Relaxed structures: Fm-3m CaO(100) on Pmmn CrSBr(001)

6 cells of CaO(100) on 4 of CrSBr(001), with [001] along [010]; the film is strained by −1.0% and −1.9% in the plane and +1.0% along its normal. The learned potential PET-MAD placed the film on the substrate, for up to three pairs of terminations. DFT then relaxed up to 6 Å on each side of the interface, with the rest of the substrate held and the rest of the film rigid, and the same atoms of each slab alone.

The interface (24 Br, 48 Ca, 24 Cr, 48 O and 24 S atoms), relaxed in r2SCAN+rVV10:
168
Lattice="0 4.7459 0 -14.1011 0 0 0 0 56" pbc="T T F"
Br -10.576 2.373 7.193
Br -7.051 2.373 7.193
Br -3.525 2.373 7.193
Br 0 2.373 7.193
Cr -12.338 2.373 8.97
Cr -8.813 2.373 8.97
Cr -5.288 2.373 8.97
Cr -1.763 2.373 8.97
S -12.338 0 9.375
S -8.813 0 9.375
S -5.288 0 9.375
S -1.763 0 9.375
S -10.576 2.373 10.583
S -7.051 2.373 10.583
S -3.525 2.373 10.583
S 0 2.373 10.583
Cr -10.576 0 10.987
Cr -7.051 0 10.987
Cr -3.525 0 10.987
Cr 0 0 10.987
Br -12.338 0 12.764
Br -8.813 0 12.764
Br -5.288 0 12.764
Br -1.763 0 12.764
Br -10.576 2.373 15.167
Br -7.051 2.373 15.167
Br -3.525 2.373 15.167
Br 0 2.373 15.167
Cr -12.338 2.373 16.944
Cr -8.813 2.373 16.944
Cr -5.288 2.373 16.944
Cr -1.763 2.373 16.944
S -12.338 0 17.348
S -8.813 0 17.348
S -5.288 0 17.348
S -1.763 0 17.348
S -10.576 2.373 18.556
S -7.051 2.373 18.556
S -3.525 2.373 18.556
S 0 2.373 18.556
Cr -10.576 0 18.961
Cr -7.051 0 18.961
Cr -3.525 0 18.961
Cr 0 0 18.961
Br -12.338 0 20.738
Br -8.813 0 20.738
Br -5.288 0 20.738
Br -1.763 0 20.738
Br -10.576 2.373 23.14
Br -7.051 2.373 23.14
Br -3.525 2.373 23.14
Br 0 2.373 23.14
Cr -12.339 2.37 24.921
Cr -8.813 2.374 24.921
Cr -5.288 2.377 24.92
Cr -1.763 2.373 24.921
S -8.816 0.001 25.335
S -5.288 0.004 25.33
S -1.761 0 25.334
S -12.339 4.743 25.337
S -10.575 2.37 26.537
S -7.05 2.379 26.536
S -3.526 2.378 26.536
S -0.001 2.37 26.537
Cr -7.048 0.011 26.94
Cr -3.527 0.009 26.94
Cr -10.574 4.739 26.944
Cr -0.003 4.738 26.944
Br -12.339 0.009 28.752
Br -8.807 0.002 28.756
Br -1.769 0.001 28.756
Br -5.288 4.745 28.752
Ca -9.972 1.677 31.931
Ca -5.271 1.677 31.931
Ca -0.57 1.677 31.931
Ca -12.322 4.049 31.944
Ca -7.624 4.049 31.937
Ca -2.918 4.05 31.937
O -12.321 1.682 32.007
O -7.619 1.679 31.994
O -2.923 1.679 31.994
O -9.975 4.05 32.004
O -5.271 4.046 32.012
O -0.567 4.05 32.004
Ca -12.321 1.678 34.34
O -9.97 1.678 34.333
Ca -7.62 1.678 34.336
O -5.271 1.677 34.335
Ca -2.921 1.678 34.336
O -0.572 1.678 34.333
O -12.322 4.052 34.342
Ca -9.972 4.051 34.34
O -7.622 4.051 34.334
Ca -5.271 4.051 34.341
O -2.92 4.051 34.334
Ca -0.57 4.051 34.34
O -12.322 1.678 36.748
Ca -9.971 1.678 36.748
O -7.621 1.678 36.748
Ca -5.271 1.678 36.748
O -2.921 1.678 36.748
Ca -0.571 1.678 36.748
Ca -12.322 4.051 36.748
O -9.971 4.051 36.748
Ca -7.621 4.051 36.748
O -5.271 4.051 36.748
Ca -2.921 4.051 36.748
O -0.571 4.051 36.748
Ca -12.322 1.678 39.167
O -9.971 1.678 39.167
Ca -7.621 1.678 39.167
O -5.271 1.678 39.167
Ca -2.921 1.678 39.167
O -0.571 1.678 39.167
O -12.322 4.051 39.167
Ca -9.971 4.051 39.167
O -7.621 4.051 39.167
Ca -5.271 4.051 39.167
O -2.921 4.051 39.167
Ca -0.571 4.051 39.167
O -12.322 1.678 41.587
Ca -9.971 1.678 41.587
O -7.621 1.678 41.587
Ca -5.271 1.678 41.587
O -2.921 1.678 41.587
Ca -0.571 1.678 41.587
Ca -12.322 4.051 41.587
O -9.971 4.051 41.587
Ca -7.621 4.051 41.587
O -5.271 4.051 41.587
Ca -2.921 4.051 41.587
O -0.571 4.051 41.587
Ca -12.322 1.678 44.007
O -9.971 1.678 44.007
Ca -7.621 1.678 44.007
O -5.271 1.678 44.007
Ca -2.921 1.678 44.007
O -0.571 1.678 44.007
O -12.322 4.051 44.007
Ca -9.971 4.051 44.007
O -7.621 4.051 44.007
Ca -5.271 4.051 44.007
O -2.921 4.051 44.007
Ca -0.571 4.051 44.007
O -12.322 1.678 46.401
Ca -9.971 1.678 46.414
O -7.621 1.678 46.401
Ca -5.27 1.678 46.414
O -2.921 1.678 46.401
Ca -0.57 1.678 46.414
Ca -12.321 4.051 46.414
O -9.972 4.051 46.401
Ca -7.621 4.051 46.414
O -5.271 4.051 46.401
Ca -2.92 4.051 46.414
O -0.571 4.051 46.401
Ca -12.32 1.676 48.802
O -9.972 1.675 48.766
Ca -7.62 1.676 48.802
O -5.271 1.675 48.766
Ca -2.92 1.676 48.802
O -0.571 1.675 48.766
O -12.322 4.048 48.766
Ca -9.97 4.049 48.802
O -7.621 4.048 48.766
Ca -5.27 4.049 48.802
O -2.921 4.048 48.766
Ca -0.57 4.049 48.802

The strained slab of Fm-3m CaO(100) alone (48 Ca and 48 O atoms), relaxed in r2SCAN+rVV10:
96
Lattice="0 4.7459 0 -14.1011 0 0 0 0 30.24" pbc="T T F"
O -12.321 1.679 6.729
Ca -9.97 1.679 6.705
O -7.62 1.679 6.729
Ca -5.27 1.679 6.705
O -2.92 1.679 6.729
Ca -0.57 1.679 6.705
Ca -12.321 4.052 6.705
O -9.97 4.052 6.729
Ca -7.62 4.052 6.705
O -5.27 4.052 6.729
Ca -2.92 4.052 6.705
O -0.57 4.052 6.729
Ca -12.321 1.679 9.086
O -9.971 1.679 9.076
Ca -7.62 1.679 9.086
O -5.27 1.679 9.076
Ca -2.92 1.679 9.086
O -0.57 1.679 9.076
O -12.321 4.053 9.076
Ca -9.971 4.053 9.086
O -7.62 4.053 9.076
Ca -5.27 4.053 9.086
O -2.92 4.053 9.076
Ca -0.57 4.053 9.086
O -12.321 1.68 11.49
Ca -9.971 1.68 11.49
O -7.62 1.68 11.49
Ca -5.27 1.68 11.49
O -2.92 1.68 11.49
Ca -0.57 1.68 11.49
Ca -12.321 4.053 11.49
O -9.971 4.053 11.49
Ca -7.62 4.053 11.49
O -5.27 4.053 11.49
Ca -2.92 4.053 11.49
O -0.57 4.053 11.49
Ca -12.321 1.68 13.91
O -9.971 1.68 13.91
Ca -7.62 1.68 13.91
O -5.27 1.68 13.91
Ca -2.92 1.68 13.91
O -0.57 1.68 13.91
O -12.321 4.053 13.91
Ca -9.971 4.053 13.91
O -7.62 4.053 13.91
Ca -5.27 4.053 13.91
O -2.92 4.053 13.91
Ca -0.57 4.053 13.91
O -12.321 1.68 16.33
Ca -9.971 1.68 16.33
O -7.62 1.68 16.33
Ca -5.27 1.68 16.33
O -2.92 1.68 16.33
Ca -0.57 1.68 16.33
Ca -12.321 4.053 16.33
O -9.971 4.053 16.33
Ca -7.62 4.053 16.33
O -5.27 4.053 16.33
Ca -2.92 4.053 16.33
O -0.57 4.053 16.33
Ca -12.321 1.68 18.75
O -9.971 1.68 18.75
Ca -7.62 1.68 18.75
O -5.27 1.68 18.75
Ca -2.92 1.68 18.75
O -0.57 1.68 18.75
O -12.321 4.053 18.75
Ca -9.971 4.053 18.75
O -7.62 4.053 18.75
Ca -5.27 4.053 18.75
O -2.92 4.053 18.75
Ca -0.57 4.053 18.75
O -12.321 1.68 21.144
O -7.621 1.68 21.144
O -2.92 1.68 21.144
O -9.971 4.053 21.144
O -5.271 4.053 21.144
O -0.57 4.053 21.144
Ca -9.97 1.68 21.157
Ca -5.27 1.68 21.157
Ca -0.569 1.68 21.157
Ca -12.32 4.053 21.157
Ca -7.62 4.053 21.157
Ca -2.92 4.053 21.157
Ca -12.32 1.678 23.545
O -9.971 1.677 23.509
Ca -7.619 1.678 23.545
O -5.27 1.677 23.509
Ca -2.919 1.678 23.545
O -0.57 1.677 23.509
O -12.321 4.05 23.509
Ca -9.97 4.051 23.545
O -7.621 4.05 23.509
Ca -5.269 4.051 23.545
O -2.92 4.05 23.509
Ca -0.569 4.051 23.545
